Relaxed structures from a DFT study of these cases:
- tricarbonyl(trimethylenemethane)ruthenium adsorbed on a full inhibitor layer of butanethiol (bound by BuSH + OH* → C4H9S* + H2O; 3.8 per nm²) on a disordered RuO2 layer on Ru(0001), with 3.8 OH per nm² (a model of ruthenium's native oxide)
- the reaction [C4H9S]* + Ru(tmm)(CO)3 → [C4H9S]Ru(tmm)(CO)2* + CO (Ru(tmm)(CO)3 = tricarbonyl(trimethylenemethane)ruthenium) at a full inhibitor layer of butanethiol (bound by BuSH + OH* → C4H9S* + H2O; 3.8 per nm²) on a disordered RuO2 layer on Ru(0001), with 3.8 OH per nm² (a model of ruthenium's native oxide)
- the reaction Ru(tmm)(CO)3 → Ru(tmm)(CO)2* + CO (Ru(tmm)(CO)3 = tricarbonyl(trimethylenemethane)ruthenium) at a full inhibitor layer of butanethiol (bound by BuSH + OH* → C4H9S* + H2O; 3.8 per nm²) on a disordered RuO2 layer on Ru(0001), with 3.8 OH per nm² (a model of ruthenium's native oxide)
- tricarbonyl(trimethylenemethane)ruthenium adsorbed on a full inhibitor layer of butanethiol (bound by BuSH + OH* → C4H9S* + H2O; 3.8 per nm²), less one molecule per cell, on a disordered RuO2 layer on Ru(0001), with 3.8 OH per nm² (a model of ruthenium's native oxide)
- the reaction O-H* + Ru(tmm)(CO)3 → O-Ru(CO)3(tmm·H)* (Ru(tmm)(CO)3 = tricarbonyl(trimethylenemethane)ruthenium) at a full inhibitor layer of butanethiol (bound by BuSH + OH* → C4H9S* + H2O; 3.8 per nm²), less one molecule per cell, on a disordered RuO2 layer on Ru(0001), with 3.8 OH per nm² (a model of ruthenium's native oxide)
- the reaction [C4H9S]* + Ru(tmm)(CO)3 → [C4H9S]Ru(tmm)(CO)2* + CO (Ru(tmm)(CO)3 = tricarbonyl(trimethylenemethane)ruthenium) at a full inhibitor layer of butanethiol (bound by BuSH + OH* → C4H9S* + H2O; 3.8 per nm²), less one molecule per cell, on a disordered RuO2 layer on Ru(0001), with 3.8 OH per nm² (a model of ruthenium's native oxide)
- the reaction Ru(tmm)(CO)3 → Ru(tmm)(CO)2* + CO (Ru(tmm)(CO)3 = tricarbonyl(trimethylenemethane)ruthenium) at a full inhibitor layer of butanethiol (bound by BuSH + OH* → C4H9S* + H2O; 3.8 per nm²), less one molecule per cell, on a disordered RuO2 layer on Ru(0001), with 3.8 OH per nm² (a model of ruthenium's native oxide)

They can include metastable forms and reference structures, such as a clean host or a free molecule. Learned potentials proposed many of the starting structures, and made any amorphous part.

A slab (C27H52O33Ru92S5, net moment 2.3 μB), relaxed in r2SCAN+rVV10 with the first 25 atoms held:
209
Lattice="13.485 0 0 -6.7425 11.6784 0 0 0 30" pbc="T T F"
Ru 1.348 0.779 6
Ru 4.045 0.779 6
Ru 6.742 0.779 6
Ru 9.439 0.779 6
Ru 12.136 0.779 6
Ru 0 3.114 6
Ru 2.697 3.114 6
Ru 5.394 3.114 6
Ru 8.091 3.114 6
Ru 10.788 3.114 6
Ru -1.349 5.45 6
Ru 1.348 5.45 6
Ru 4.045 5.45 6
Ru 6.742 5.45 6
Ru 9.439 5.45 6
Ru -2.697 7.786 6
Ru 0 7.786 6
Ru 2.697 7.786 6
Ru 5.394 7.786 6
Ru 8.091 7.786 6
Ru -4.046 10.121 6
Ru -1.349 10.121 6
Ru 1.348 10.121 6
Ru 4.045 10.121 6
Ru 6.742 10.121 6
Ru 5.388 1.559 8.043
Ru 1.347 3.898 8.029
Ru 6.738 3.866 8.027
Ru 9.42 3.871 8.025
Ru -2.672 6.231 8.007
Ru -0.016 6.245 8.033
Ru 2.72 6.24 8.046
Ru 5.391 6.238 8.04
Ru 8.09 6.254 8.016
Ru -4.045 8.554 8.039
Ru -1.34 8.571 8.049
Ru 1.354 8.567 8.039
Ru 6.742 8.56 8.023
Ru -5.371 10.921 8.041
Ru -2.705 10.891 8.044
Ru 0.004 1.542 8.062
Ru 8.092 1.534 8.086
Ru 10.774 1.53 8.092
Ru 2.681 1.565 8.077
Ru -1.361 3.892 8.053
Ru 4.042 3.898 8.062
Ru 4.076 8.592 8.09
Ru -0.011 10.898 8.076
Ru 2.712 10.887 8.099
Ru 5.387 10.912 8.065
Ru 6.773 5.405 10.016
Ru 9.443 5.438 9.984
Ru 1.34 5.516 10.034
Ru 6.829 10.205 10.042
Ru 4.04 0.867 10.147
Ru 8.102 3.028 10.137
Ru 5.394 3.092 10.117
Ru 10.739 3.089 10.077
Ru -0.025 3.172 10.07
Ru 4.084 5.473 10.123
Ru -2.695 7.733 10.075
Ru -0.017 7.79 10.124
Ru 2.766 7.787 10.112
Ru 8.163 7.782 10.134
Ru -3.982 10.056 10.112
Ru 1.31 0.827 10.174
Ru 6.666 0.761 10.151
Ru 12.168 0.833 10.182
Ru 2.611 3.166 10.157
Ru -1.301 5.446 10.169
Ru 5.415 7.704 10.19
Ru 1.242 10.022 10.151
Ru -1.318 10.112 10.172
Ru 9.402 0.851 10.255
Ru 4.24 10.064 10.286
O 2.582 10.722 11.413
O -0.674 4.238 11.721
O -2.772 9.836 11.842
O 8.738 2.142 11.905
O 6.854 5.104 11.945
O 9.496 5.154 11.866
O 1.179 5.948 12.036
O 6.481 0.657 12.11
O 12.019 1.131 12.143
O 4.031 1.342 12.052
O 2.258 3.355 12.116
O 2.964 7.911 12.09
O 1.311 0.973 12.224
O 5.591 7.466 12.187
O 8.429 7.632 12.193
Ru 6.832 8.942 12.221
O 5.079 9.97 12.208
O 4.08 5.281 12.257
Ru 4.159 3.247 12.383
Ru 6.517 11.373 12.415
Ru -3.892 11.512 12.374
Ru -2.995 7.963 12.636
Ru -2.185 5.427 12.683
Ru -0.277 7.382 12.661
Ru 1.657 9.29 12.661
Ru -0.836 10.501 12.836
Ru 6.962 2.478 12.863
O -5.375 10.232 12.897
O 10.878 3.541 13.135
Ru 0.823 4.394 13.182
Ru 8.191 5.819 13.156
Ru 5.724 5.898 13.285
Ru 2.631 6.336 13.278
O -1.414 8.642 13.547
O 5.513 3.615 13.615
O 8.112 3.966 13.763
O -0.583 5.726 13.782
O -3.428 6.432 13.814
O 1.253 7.748 13.842
O 0.708 10.426 13.809
Ru 11.802 2 13.993
Ru 9.41 2.516 13.976
O -0.022 2.903 13.978
O 10.251 0.827 14.168
H 4.435 7.793 14.282
S -2.486 11.45 14.269
O 4.283 6.847 14.428
O 7.098 6.567 14.497
H 4.32 10.372 14.474
S 13.008 0.044 14.756
S 7.43 1.538 14.916
S 2.301 4.697 14.916
H -3.676 9.441 14.91
H -1.992 4.976 15.338
C 5.043 10.476 15.285
H 5.605 9.541 15.392
C -3.104 10.205 15.449
H 7 3.741 15.745
H 0.366 5.793 15.729
H 4.802 2.442 15.8
H 2.404 10.41 15.842
S 10.671 2.8 15.942
H 9.008 5.194 15.938
H -2.228 9.726 15.892
H -4.741 11.499 15.927
C 6.898 2.742 16.173
C -2.446 4.559 16.234
C 1.266 5.434 16.226
H 2.379 7.253 16.232
H 0.369 8.726 16.355
C -3.982 10.924 16.466
H 10.958 0.291 16.576
H -3.419 6.411 16.597
H -0.771 7.41 16.587
C 4.358 10.886 16.583
C 5.483 2.478 16.655
C 9.811 5.347 16.664
C 2.987 10.244 16.756
H 0.994 4.609 16.894
H -5.269 9.245 16.884
H 3.094 9.162 16.878
H 7.619 2.64 16.992
H -1.684 4.544 17.022
C 1.967 6.558 16.968
H -3.372 11.645 17.023
H 5.433 1.498 17.145
H 5.031 4.529 17.091
C -0.079 8.076 17.112
H -0.523 1.095 17.406
H 2.914 3.227 17.371
C -4.672 9.976 17.444
H 5 10.651 17.437
H 2.811 6.165 17.542
C 5.029 3.568 17.62
H 1.047 1.997 17.697
H 7.246 5.545 17.652
H 8.873 0.244 17.812
H -3.085 8.536 17.842
H -0.672 8.694 17.79
C 0.995 7.309 17.88
C 2.246 10.842 17.945
C 0.05 1.754 18.045
H -5.381 10.567 18.033
C 9.307 5.03 18.065
H 1.249 10.415 18.056
C 3.644 3.291 18.181
H 9.135 3.952 18.163
H 8.192 6.87 18.309
H 5.751 3.66 18.439
C 8.026 5.793 18.375
C -3.704 9.259 18.378
H 1.57 8.009 18.493
H 0.526 6.605 18.579
H 3.624 2.346 18.729
H 10.988 1.561 18.817
H 10.086 5.279 18.797
C -0.642 2.685 18.88
H 3.328 4.083 18.865
H -3.036 9.974 18.866
H 2.792 10.678 18.878
H -4.235 8.717 19.163
C 11.606 2.213 19.422
H 7.649 5.57 19.374
H 1.181 3.694 19.486
C 0.183 3.412 19.795
O 5.721 10.015 19.953
H 11.087 2.827 20.148
C 6.098 11.091 20.057
Ru -0.037 1.217 20.226
C 1.81 0.773 20.437
O 2.919 0.504 20.533
H -0.29 4.049 20.532
C -0.452 1.403 22.084
O -0.714 1.555 23.187

A slab (C20H46O30Ru91S5, net moment 3 μB), relaxed in r2SCAN+rVV10 with the first 25 atoms held:
192
Lattice="13.485 0 0 -6.7425 11.6784 0 0 0 27.5" pbc="T T F"
Ru 1.348 0.779 6
Ru 4.045 0.779 6
Ru 6.742 0.779 6
Ru 9.439 0.779 6
Ru 12.136 0.779 6
Ru 0 3.114 6
Ru 2.697 3.114 6
Ru 5.394 3.114 6
Ru 8.091 3.114 6
Ru 10.788 3.114 6
Ru -1.349 5.45 6
Ru 1.348 5.45 6
Ru 4.045 5.45 6
Ru 6.742 5.45 6
Ru 9.439 5.45 6
Ru -2.697 7.786 6
Ru 0 7.786 6
Ru 2.697 7.786 6
Ru 5.394 7.786 6
Ru 8.091 7.786 6
Ru -4.046 10.121 6
Ru -1.349 10.121 6
Ru 1.348 10.121 6
Ru 4.045 10.121 6
Ru 6.742 10.121 6
Ru 5.389 1.56 8.035
Ru 1.343 3.9 8.029
Ru 6.74 3.87 8.037
Ru 9.421 3.874 8.025
Ru -2.674 6.228 8.012
Ru -0.018 6.245 8.034
Ru 2.72 6.239 8.049
Ru 5.394 6.232 8.046
Ru 8.086 6.251 8.024
Ru -4.047 8.55 8.041
Ru -1.343 8.572 8.047
Ru 1.352 8.567 8.036
Ru 6.744 8.561 8.022
Ru -5.371 10.92 8.04
Ru -2.707 10.891 8.041
Ru 0.004 1.542 8.065
Ru 8.093 1.537 8.084
Ru 10.778 1.529 8.089
Ru 2.682 1.563 8.075
Ru -1.361 3.894 8.054
Ru 4.044 3.898 8.056
Ru 4.071 8.593 8.084
Ru -0.011 10.9 8.072
Ru 2.712 10.887 8.098
Ru 5.387 10.914 8.065
Ru 6.769 5.403 10.045
Ru 9.435 5.433 9.995
Ru 1.338 5.52 10.037
Ru 6.828 10.209 10.041
Ru 6.669 0.764 10.144
Ru 4.048 0.868 10.145
Ru 8.117 3.039 10.13
Ru 5.372 3.093 10.108
Ru 10.739 3.09 10.07
Ru -0.026 3.175 10.07
Ru 2.606 3.16 10.145
Ru 4.086 5.474 10.134
Ru -2.695 7.729 10.078
Ru -0.018 7.793 10.119
Ru 2.762 7.792 10.109
Ru 8.158 7.78 10.141
Ru 1.243 10.025 10.143
Ru -3.984 10.052 10.111
Ru 1.315 0.827 10.178
Ru 12.171 0.839 10.189
Ru 9.41 0.854 10.248
Ru -1.3 5.449 10.181
Ru 5.41 7.708 10.168
Ru -1.316 10.122 10.165
Ru 4.242 10.071 10.286
O 2.58 10.73 11.407
O -0.681 4.229 11.734
O -2.778 9.815 11.843
O 8.825 2.144 11.883
O 9.475 5.113 11.882
O 4.039 1.351 12.042
O 6.794 5.113 11.994
O 1.186 5.961 12.041
O 6.518 0.609 12.105
O 2.22 3.402 12.091
O 2.951 7.93 12.087
O 1.339 0.985 12.223
O 12.063 1.171 12.151
O 5.555 7.498 12.152
O 8.411 7.616 12.197
Ru 6.834 8.952 12.222
O 5.09 9.996 12.212
O 4.106 5.312 12.301
Ru 4.112 3.281 12.351
Ru 6.537 11.391 12.412
Ru -3.872 11.509 12.369
Ru -0.285 7.376 12.646
Ru -3.015 7.943 12.636
Ru 1.643 9.311 12.648
Ru -2.196 5.414 12.696
Ru -0.856 10.455 12.813
Ru 7.057 2.34 12.896
O -5.362 10.239 12.886
Ru 0.825 4.408 13.183
Ru 8.179 5.796 13.169
O 10.885 3.58 13.253
Ru 5.733 6.024 13.327
Ru 2.634 6.373 13.29
O -1.426 8.616 13.545
O 5.478 3.178 13.577
O 8.08 3.939 13.817
O -0.588 5.738 13.786
O -3.441 6.419 13.822
O 1.236 7.775 13.818
O 0.687 10.43 13.801
Ru 11.826 2.007 14.032
Ru 9.42 2.503 14.022
O -0.013 2.945 14.032
O 10.287 0.815 14.151
H 4.374 7.915 14.275
S -2.494 11.395 14.275
O 4.267 6.966 14.439
O 7.131 6.629 14.523
H 4.406 10.352 14.48
S 13.052 0.068 14.764
S 2.418 4.613 14.832
H -3.675 9.345 14.787
S 7.505 1.454 14.971
C 5.121 10.469 15.297
H -2.025 4.959 15.393
H 5.711 9.55 15.391
C -3.106 10.076 15.375
H 2.499 10.754 15.639
H 6.819 3.621 15.745
H 4.797 2.105 15.834
H 0.343 6.662 15.814
H -2.224 9.571 15.774
H 8.931 5.062 15.908
S 10.684 2.761 15.992
H -4.78 11.268 15.97
C 6.846 2.628 16.199
C -2.504 4.536 16.274
C 1.571 4.999 16.404
H 1.918 7.112 16.435
H 0.754 4.271 16.456
H -3.575 6.354 16.543
C -3.987 10.689 16.452
C 9.707 5.282 16.646
C 1.082 6.421 16.581
H 2.839 9.354 16.644
C 2.937 10.445 16.592
C 4.411 10.847 16.598
H 11.203 0.251 16.731
C 5.479 2.175 16.685
H 8.327 8.906 16.758
H 7.575 2.634 17.015
H -3.396 11.394 17.047
H 5.561 1.166 17.109
H -1.779 4.556 17.094
H 2.299 4.74 17.177
H 4.729 4.102 17.263
H -0.512 8.468 17.403
C -4.608 9.634 17.367
H 2.859 2.394 17.486
H 4.933 10.408 17.456
H 7.09 5.278 17.582
H -2.895 8.316 17.649
H 9.04 0.517 17.678
C 4.889 3.12 17.726
H 1.099 10.898 17.659
C 2.168 11.11 17.726
C 9.186 4.991 18.047
C 0.476 6.625 17.967
H -5.35 10.129 18.002
H -0.415 5.995 18.071
H 7.897 6.731 18.139
H 9.102 3.908 18.195
C 0.115 8.082 18.211
H 1.015 8.697 18.244
C -3.584 8.92 18.242
C 3.58 2.58 18.287
C 7.835 5.651 18.288
H 5.607 3.277 18.539
H 1.181 6.285 18.735
H 2.518 10.78 18.708
H 3.744 1.631 18.805
H 9.916 5.341 18.786
H -2.986 9.641 18.805
H 3.126 3.271 18.999
H -4.065 8.254 18.96
H -0.422 8.218 19.152
H 7.467 5.468 19.299

A slab (C20H46O30Ru91S5, net moment 1.8 μB), relaxed in r2SCAN+rVV10 with the first 25 atoms held:
192
Lattice="13.485 0 0 -6.7425 11.6784 0 0 0 27.5" pbc="T T F"
Ru 1.348 0.779 6
Ru 4.045 0.779 6
Ru 6.742 0.779 6
Ru 9.439 0.779 6
Ru 12.136 0.779 6
Ru 0 3.114 6
Ru 2.697 3.114 6
Ru 5.394 3.114 6
Ru 8.091 3.114 6
Ru 10.788 3.114 6
Ru -1.349 5.45 6
Ru 1.348 5.45 6
Ru 4.045 5.45 6
Ru 6.742 5.45 6
Ru 9.439 5.45 6
Ru -2.697 7.786 6
Ru 0 7.786 6
Ru 2.697 7.786 6
Ru 5.394 7.786 6
Ru 8.091 7.786 6
Ru -4.046 10.121 6
Ru -1.349 10.121 6
Ru 1.348 10.121 6
Ru 4.045 10.121 6
Ru 6.742 10.121 6
Ru 5.39 1.558 8.035
Ru 1.344 3.899 8.029
Ru 6.74 3.869 8.036
Ru 9.42 3.874 8.024
Ru -2.674 6.229 8.011
Ru -0.017 6.245 8.033
Ru 2.721 6.238 8.048
Ru 5.393 6.232 8.045
Ru 8.087 6.252 8.023
Ru -4.046 8.551 8.039
Ru -1.341 8.573 8.048
Ru 1.352 8.568 8.036
Ru 6.744 8.562 8.022
Ru -5.371 10.921 8.042
Ru -2.705 10.89 8.042
Ru 0.004 1.541 8.064
Ru 8.092 1.537 8.085
Ru 10.778 1.529 8.089
Ru 2.682 1.562 8.077
Ru -1.361 3.894 8.053
Ru 4.043 3.897 8.056
Ru 4.072 8.594 8.083
Ru -0.01 10.899 8.074
Ru 2.711 10.887 8.099
Ru 5.387 10.915 8.065
Ru 6.77 5.404 10.042
Ru 9.437 5.435 9.993
Ru 1.339 5.52 10.034
Ru 6.827 10.211 10.042
Ru 6.671 0.764 10.147
Ru 8.115 3.038 10.132
Ru 5.375 3.092 10.106
Ru 10.738 3.09 10.07
Ru -0.028 3.176 10.068
Ru 2.602 3.156 10.147
Ru 4.087 5.474 10.133
Ru -2.694 7.732 10.077
Ru -0.016 7.791 10.119
Ru 2.762 7.792 10.106
Ru 8.16 7.783 10.139
Ru 1.242 10.024 10.148
Ru -3.987 10.059 10.11
Ru 1.313 0.828 10.182
Ru 12.17 0.839 10.19
Ru 4.046 0.867 10.152
Ru 9.41 0.855 10.249
Ru -1.301 5.448 10.177
Ru 5.413 7.709 10.166
Ru -1.316 10.117 10.173
Ru 4.242 10.071 10.286
O 2.58 10.73 11.412
O -0.675 4.233 11.73
O -2.739 9.822 11.838
O 8.828 2.149 11.885
O 9.48 5.123 11.879
O 4.049 1.35 12.048
O 6.806 5.119 11.989
O 1.188 5.961 12.036
O 6.533 0.611 12.111
O 2.221 3.399 12.1
O 5.56 7.499 12.149
O 2.957 7.941 12.08
O 1.332 0.995 12.228
O 12.046 1.166 12.154
O 8.419 7.624 12.195
Ru 6.837 8.956 12.222
O 5.09 9.994 12.212
Ru 4.111 3.285 12.34
O 4.113 5.315 12.295
Ru 6.533 11.396 12.411
Ru -3.882 11.506 12.353
Ru -0.275 7.386 12.65
Ru -3.004 7.953 12.635
Ru -2.192 5.421 12.69
Ru 1.654 9.315 12.66
Ru -0.842 10.453 12.817
Ru 7.064 2.343 12.9
O -5.361 10.244 12.882
O 10.886 3.585 13.245
Ru 0.827 4.413 13.186
Ru 8.187 5.804 13.167
Ru 5.741 6.023 13.32
Ru 2.64 6.375 13.277
O 5.489 3.207 13.561
O -1.418 8.619 13.553
O 8.089 3.947 13.814
O -0.585 5.745 13.78
O -3.433 6.428 13.819
O 1.251 7.766 13.831
O 0.697 10.428 13.82
Ru 11.826 2.015 14.031
Ru 9.426 2.518 14.035
O -0.008 2.938 14.005
O 10.287 0.83 14.19
H 4.386 7.917 14.246
S -2.49 11.403 14.257
O 4.276 6.97 14.424
O 7.134 6.632 14.52
H 4.387 10.393 14.517
S 13.061 0.082 14.76
H -3.666 9.36 14.806
S 2.325 4.732 14.91
S 7.501 1.478 14.99
C 5.127 10.497 15.314
H -2.026 4.99 15.38
H 5.701 9.567 15.395
C -3.101 10.104 15.38
H 4.796 2.175 15.741
H 6.862 3.667 15.725
H 0.393 5.82 15.739
H -2.219 9.611 15.795
H 2.497 10.586 15.837
H 8.946 5.098 15.906
H -4.768 11.324 15.936
S 10.7 2.793 15.997
C 6.833 2.679 16.188
C 1.299 5.465 16.23
H 2.452 7.262 16.225
C -2.49 4.571 16.27
H 0.491 8.812 16.277
C -3.989 10.743 16.437
H -3.561 6.387 16.55
H -0.684 7.522 16.472
C 5.429 2.293 16.624
C 9.721 5.314 16.647
C 4.463 10.886 16.631
H 11.143 0.296 16.693
C 3.048 10.327 16.747
H 8.299 8.98 16.755
H 3.083 9.234 16.798
H 1.041 4.639 16.899
H 7.532 2.667 17.031
H 4.746 4.29 17.005
C 2.003 6.594 16.963
C 0.001 8.176 17.02
H -3.397 11.451 17.028
H 5.455 1.318 17.126
H -1.754 4.602 17.081
H 2.769 2.718 17.155
C -4.638 9.713 17.36
C 4.807 3.337 17.545
H 5.079 10.561 17.476
H 7.104 5.33 17.571
H 2.823 6.194 17.569
H -2.947 8.38 17.695
H -0.602 8.81 17.672
C 1.027 7.39 17.832
H 9.02 0.306 17.897
C 3.419 2.917 18.011
C 9.195 5.016 18.044
H -5.385 10.228 17.973
H 1.29 10.524 18.012
C 2.316 10.892 17.957
H 9.101 3.933 18.182
H 7.923 6.768 18.15
C 7.849 5.687 18.285
C -3.639 9.002 18.266
H 5.457 3.51 18.41
H 1.605 8.084 18.45
H 0.517 6.714 18.53
H 3.467 2.003 18.608
H 2.949 3.689 18.623
H 9.926 5.355 18.788
H -3.044 9.726 18.829
H 2.821 10.631 18.891
H -4.141 8.354 18.987
H 7.474 5.496 19.293

A slab (C20H46O30Ru91S5, net moment 0.8 μB), relaxed in r2SCAN+rVV10 with the first 25 atoms held:
192
Lattice="13.485 0 0 -6.7425 11.6784 0 0 0 27.5" pbc="T T F"
Ru 1.348 0.779 6
Ru 4.045 0.779 6
Ru 6.742 0.779 6
Ru 9.439 0.779 6
Ru 12.136 0.779 6
Ru 0 3.114 6
Ru 2.697 3.114 6
Ru 5.394 3.114 6
Ru 8.091 3.114 6
Ru 10.788 3.114 6
Ru -1.349 5.45 6
Ru 1.348 5.45 6
Ru 4.045 5.45 6
Ru 6.742 5.45 6
Ru 9.439 5.45 6
Ru -2.697 7.786 6
Ru 0 7.786 6
Ru 2.697 7.786 6
Ru 5.394 7.786 6
Ru 8.091 7.786 6
Ru -4.046 10.121 6
Ru -1.349 10.121 6
Ru 1.348 10.121 6
Ru 4.045 10.121 6
Ru 6.742 10.121 6
Ru 0.019 1.55 8.034
Ru 5.389 1.556 8.039
Ru 1.344 3.903 8.028
Ru 6.738 3.875 8.04
Ru 9.428 3.879 8.027
Ru -2.673 6.224 8.018
Ru -0.02 6.243 8.038
Ru 2.721 6.235 8.049
Ru 8.085 6.251 8.031
Ru -4.048 8.548 8.041
Ru -1.343 8.568 8.045
Ru 1.349 8.567 8.031
Ru 6.748 8.569 8.038
Ru -2.712 10.889 8.042
Ru 8.087 1.53 8.082
Ru 10.754 1.542 8.075
Ru 2.687 1.564 8.074
Ru -1.359 3.897 8.056
Ru 4.046 3.898 8.055
Ru 5.395 6.233 8.05
Ru 4.071 8.595 8.081
Ru -5.376 10.917 8.053
Ru -0.015 10.9 8.072
Ru 2.712 10.885 8.102
Ru 5.383 10.898 8.067
Ru 9.433 5.424 10.008
Ru 1.338 5.52 10.04
Ru 12.164 0.829 10.066
Ru 4.05 0.865 10.146
Ru 5.376 3.09 10.109
Ru 8.107 3.054 10.102
Ru 10.741 3.097 10.081
Ru -0.013 3.158 10.056
Ru 2.61 3.159 10.14
Ru 6.766 5.404 10.052
Ru 4.089 5.473 10.137
Ru -2.692 7.719 10.075
Ru -0.016 7.79 10.121
Ru 2.756 7.792 10.099
Ru -3.988 10.037 10.116
Ru 1.233 10.02 10.14
Ru 6.819 10.252 10.082
Ru 1.322 0.829 10.164
Ru 6.659 0.757 10.153
Ru 9.399 0.851 10.249
Ru -1.299 5.442 10.218
Ru 5.406 7.706 10.175
Ru 8.168 7.768 10.157
Ru -1.323 10.119 10.166
Ru 4.246 10.075 10.304
O 2.559 10.714 11.403
O -0.633 4.178 11.724
O -2.793 9.744 11.849
O 8.702 2.137 11.884
O 9.453 5.026 11.891
O 12.246 1.184 11.986
O 4.031 1.345 12.04
O 6.782 5.073 12.005
O 1.186 5.921 12.05
O 6.494 0.581 12.119
O 2.231 3.394 12.098
O 5.557 7.49 12.147
O 2.927 7.936 12.064
O 1.37 0.95 12.241
O 8.413 7.588 12.21
Ru 6.832 8.949 12.242
O 5.1 10.005 12.224
O 4.109 5.308 12.311
Ru 4.12 3.273 12.356
Ru -3.85 11.477 12.367
Ru -0.304 7.295 12.634
Ru -3.004 7.846 12.635
Ru 1.599 9.28 12.641
Ru 6.557 11.4 12.573
Ru -2.203 5.248 12.713
Ru -0.897 10.414 12.808
O -5.341 10.219 12.924
Ru 7.016 2.314 12.965
O 10.911 3.271 13.049
Ru 0.838 4.346 13.208
Ru 8.173 5.741 13.184
Ru 5.742 6.019 13.326
Ru 2.64 6.381 13.281
O -1.438 8.55 13.536
O 5.439 3.144 13.634
O 10.336 0.76 13.669
O -0.604 5.648 13.791
O -3.428 6.305 13.825
O 1.206 7.737 13.82
O 0.644 10.382 13.809
Ru 11.992 1.737 13.881
Ru 9.331 2.359 13.861
O 8.073 3.924 13.871
O 0.042 2.904 13.986
H 4.518 10.037 14.312
S -2.514 11.4 14.274
O 4.288 7.016 14.405
O 7.133 6.582 14.543
H -3.487 9.247 14.719
S 2.355 4.738 14.908
S 6.25 11.574 14.901
S 7.521 1.325 14.952
H -2.186 4.722 15.257
H 4.226 6.725 15.321
C -3.161 10.088 15.342
C 4.996 10.287 15.261
H 5.587 9.423 15.585
H 2.707 9.028 15.651
S 10.722 2.454 15.806
H -4.06 10.501 15.808
H 6.893 3.466 15.853
H 0.453 5.795 15.922
H -1.164 9.489 15.882
H 3.341 11.483 15.871
H 4.887 1.957 16.052
C 11.017 4.208 16.173
H 8.92 4.67 16.182
H -2.67 7.587 16.19
C 6.963 2.458 16.267
C 1.412 5.44 16.308
C 3.946 10.673 16.286
C -2.135 9.634 16.367
C 3.026 9.492 16.592
H 1.98 6.304 16.665
C 5.647 1.954 16.838
H -1.606 4.225 16.847
C 9.794 4.842 16.818
H 9.944 5.924 16.82
H 1.187 10.604 16.774
H 0.721 3.516 16.943
H 7.755 2.441 17.023
C -2.584 8.322 16.997
H 5.772 0.909 17.147
H 3.585 8.726 17.145
H -2.004 10.408 17.132
H 4.403 11.046 17.209
C 1.265 4.364 17.375
H -3.59 8.441 17.418
C 1.797 9.927 17.378
H 2.26 3.989 17.635
H -0.651 7.587 17.628
H 4.885 3.777 17.69
H 1.17 9.076 17.651
H 3.166 1.908 17.985
C 5.157 2.77 18.029
C -1.628 7.815 18.063
C 9.522 4.377 18.242
H 7.425 4.918 18.238
H 9.37 3.292 18.262
H 2.078 10.447 18.298
H -0.428 5.223 18.4
H -2.005 6.904 18.534
C 0.568 4.843 18.647
C 3.967 2.099 18.704
H 5.968 2.896 18.754
C 8.319 5.089 18.843
H 1.455 6.828 18.824
H -1.475 8.558 18.85
H 10.412 4.563 18.857
H 8.485 6.169 18.875
H 4.261 1.137 19.131
H 0.414 3.976 19.297
C 1.345 5.911 19.406
H 3.556 2.711 19.51
H 2.348 5.558 19.661
H 8.109 4.75 19.859
H 0.838 6.178 20.335
